Relaxed structures from a DFT study of a neutral Sn atom on Si's site in clean Si(001)-2×1, calculated in a cell of four dimers

They can include metastable forms and reference structures, such as a clean host or a free molecule. Learned potentials proposed many of the starting structures, and made any amorphous part.

A slab (H16Si111Sn), relaxed in r2SCAN+rVV10 with the first 32 atoms held:
128
Lattice="10.8716 0 0 0 10.8716 0 0 0 32.5" pbc="T T F"
H 3.276 0.558 6
H 8.711 0.558 6
H 4.878 2.16 6
H 10.314 2.16 6
H 0.558 3.276 6
H 5.994 3.276 6
H 2.16 4.878 6
H 7.596 4.878 6
H 3.276 5.994 6
H 8.711 5.994 6
H 4.878 7.596 6
H 10.314 7.596 6
H 0.558 8.711 6
H 5.994 8.711 6
H 2.16 10.314 6
H 7.596 10.314 6
Si 4.077 1.359 6.968
Si 9.513 1.359 6.968
Si 1.359 4.077 6.968
Si 6.795 4.077 6.968
Si 4.077 6.795 6.968
Si 9.513 6.795 6.968
Si 1.359 9.513 6.968
Si 6.795 9.513 6.968
Si 0 0 8.327
Si 5.436 0 8.327
Si 2.718 2.718 8.327
Si 8.154 2.718 8.327
Si 0 5.436 8.327
Si 5.436 5.436 8.327
Si 2.718 8.154 8.327
Si 8.154 8.154 8.327
Si 6.798 1.343 9.682
Si 1.36 1.36 9.687
Si 4.078 4.078 9.693
Si 9.528 4.073 9.674
Si 1.343 6.798 9.682
Si 6.794 6.794 9.685
Si 4.073 9.529 9.674
Si 9.512 9.512 9.694
Si 2.716 0.003 11.05
Si 0.003 2.716 11.05
Si 5.437 2.691 11.034
Si 2.691 5.437 11.034
Si 8.181 5.435 11.021
Si 5.435 8.181 11.021
Si 10.868 8.155 11.064
Si 8.155 10.868 11.064
Si 6.895 3.988 12.324
Si 3.988 6.895 12.324
Si 9.533 1.35 12.422
Si 4.072 1.353 12.421
Si 1.353 4.072 12.421
Si 9.507 6.788 12.422
Si 1.35 9.533 12.422
Si 6.788 9.507 12.422
Si 0.006 0.006 13.791
Si 2.679 2.679 13.786
Si 8.192 2.704 13.783
Sn 5.444 5.443 13.796
Si 10.866 5.43 13.784
Si 2.704 8.192 13.783
Si 8.168 8.167 13.789
Si 5.43 10.866 13.784
Si 6.796 1.363 15.12
Si 1.362 6.797 15.12
Si 9.521 9.521 15.128
Si 1.343 1.343 15.18
Si 3.973 3.973 15.227
Si 9.517 4.083 15.174
Si 4.083 9.517 15.174
Si 6.892 6.892 15.284
Si 8.151 0.004 16.478
Si 5.435 2.686 16.509
Si 2.685 5.435 16.509
Si 0.004 8.151 16.478
Si 10.87 2.721 16.553
Si 8.189 5.438 16.586
Si 5.439 8.188 16.586
Si 2.722 10.869 16.553
Si 9.483 1.334 17.875
Si 4.108 1.364 17.904
Si 1.364 4.107 17.904
Si 6.767 4.052 17.878
Si 4.052 6.766 17.878
Si 9.566 6.822 17.904
Si 1.335 9.483 17.876
Si 6.822 9.565 17.905
Si 8.095 2.662 19.239
Si 2.775 2.775 19.241
Si 5.413 5.413 19.241
Si 2.663 8.094 19.24
Si 8.215 8.214 19.242
Si 10.848 10.848 19.234
Si 5.461 0.025 19.277
Si 0.025 5.461 19.278
Si 1.377 1.38 20.477
Si 9.481 4.056 20.492
Si 6.815 6.818 20.479
Si 4.054 9.483 20.492
Si 6.778 1.349 20.73
Si 4.098 4.099 20.716
Si 1.349 6.778 20.73
Si 9.537 9.536 20.716
Si 2.714 0.001 21.813
Si 10.87 2.717 21.813
Si 8.145 5.439 21.819
Si 5.437 8.149 21.82
Si 8.159 0.001 22.122
Si 5.436 2.725 22.126
Si 2.726 5.436 22.127
Si 0.003 8.157 22.123
Si 3.925 1.355 23.354
Si 9.522 1.51 23.361
Si 1.358 3.923 23.357
Si 6.944 4.086 23.37
Si 9.36 6.792 23.358
Si 4.088 6.944 23.369
Si 6.797 9.358 23.36
Si 1.513 9.52 23.363
Si 0.71 0.707 24.103
Si 10.171 4.733 24.094
Si 6.144 6.142 24.115
Si 4.74 10.17 24.095
Si 2.282 2.279 24.814
Si 8.601 3.162 24.81
Si 7.721 7.716 24.822
Si 3.167 8.602 24.812

A slab (H16Si111Sn), relaxed in r2SCAN+rVV10 with the first 32 atoms held:
128
Lattice="10.8716 0 0 0 10.8716 0 0 0 32.5" pbc="T T F"
H 3.276 0.558 6
H 8.711 0.558 6
H 4.878 2.16 6
H 10.314 2.16 6
H 0.558 3.276 6
H 5.994 3.276 6
H 2.16 4.878 6
H 7.596 4.878 6
H 3.276 5.994 6
H 8.711 5.994 6
H 4.878 7.596 6
H 10.314 7.596 6
H 0.558 8.711 6
H 5.994 8.711 6
H 2.16 10.314 6
H 7.596 10.314 6
Si 4.077 1.359 6.968
Si 9.513 1.359 6.968
Si 1.359 4.077 6.968
Si 6.795 4.077 6.968
Si 4.077 6.795 6.968
Si 9.513 6.795 6.968
Si 1.359 9.513 6.968
Si 6.795 9.513 6.968
Si 0 0 8.327
Si 5.436 0 8.327
Si 2.718 2.718 8.327
Si 8.154 2.718 8.327
Si 0 5.436 8.327
Si 5.436 5.436 8.327
Si 2.718 8.154 8.327
Si 8.154 8.154 8.327
Si 6.798 1.343 9.682
Si 1.359 1.36 9.687
Si 4.078 4.078 9.693
Si 9.529 4.073 9.674
Si 1.343 6.798 9.682
Si 6.793 6.793 9.685
Si 4.073 9.529 9.674
Si 9.512 9.512 9.694
Si 2.716 0.002 11.05
Si 0.002 2.716 11.05
Si 5.436 2.691 11.034
Si 2.691 5.436 11.034
Si 8.181 5.435 11.02
Si 5.435 8.181 11.02
Si 10.868 8.155 11.064
Si 8.155 10.868 11.064
Si 6.895 3.987 12.324
Si 3.987 6.895 12.324
Si 9.533 1.35 12.422
Si 4.072 1.353 12.421
Si 1.353 4.072 12.421
Si 9.506 6.788 12.422
Si 1.35 9.533 12.422
Si 6.788 9.506 12.422
Si 0.012 0.012 13.79
Si 2.685 2.685 13.787
Si 8.186 2.698 13.783
Si 10.86 5.424 13.783
Sn 5.452 5.451 13.794
Si 2.698 8.186 13.783
Si 8.173 8.174 13.79
Si 5.424 10.86 13.783
Si 6.788 1.355 15.121
Si 1.355 6.789 15.121
Si 9.529 9.529 15.127
Si 1.35 1.35 15.181
Si 3.982 3.982 15.225
Si 9.51 4.077 15.174
Si 4.077 9.51 15.174
Si 6.899 6.899 15.285
Si 8.151 0.003 16.478
Si 5.433 2.686 16.509
Si 2.685 5.434 16.509
Si 0.003 8.151 16.478
Si 10.869 2.721 16.553
Si 8.189 5.438 16.586
Si 5.438 8.188 16.586
Si 2.721 10.869 16.553
Si 9.482 1.334 17.876
Si 4.107 1.364 17.905
Si 1.365 4.106 17.904
Si 6.766 4.051 17.878
Si 4.051 6.766 17.878
Si 9.566 6.821 17.905
Si 1.335 9.482 17.876
Si 6.822 9.565 17.904
Si 2.741 2.741 19.243
Si 8.128 2.696 19.241
Si 5.378 5.377 19.24
Si 2.696 8.128 19.242
Si 8.18 8.18 19.242
Si 10.814 10.813 19.232
Si 5.495 0.06 19.276
Si 0.061 5.495 19.276
Si 1.334 1.337 20.478
Si 9.523 4.099 20.492
Si 6.773 6.776 20.478
Si 4.096 9.526 20.492
Si 6.819 1.391 20.731
Si 4.057 4.057 20.717
Si 1.392 6.817 20.731
Si 9.495 9.494 20.715
Si 2.713 0 21.813
Si 10.868 2.716 21.813
Si 8.144 5.438 21.819
Si 5.434 8.147 21.819
Si 8.159 0.001 22.121
Si 5.436 2.726 22.128
Si 2.727 5.435 22.13
Si 0.003 8.157 22.122
Si 4.072 1.207 23.357
Si 9.669 1.36 23.363
Si 1.208 4.068 23.356
Si 6.796 4.237 23.37
Si 9.51 6.643 23.357
Si 4.239 6.793 23.372
Si 6.646 9.507 23.355
Si 1.365 9.666 23.362
Si 2.013 2.01 24.099
Si 8.855 3.418 24.099
Si 7.456 7.452 24.104
Si 3.425 8.854 24.097
Si 0.445 0.44 24.817
Si 10.429 4.989 24.805
Si 5.886 5.883 24.835
Si 4.995 10.428 24.805
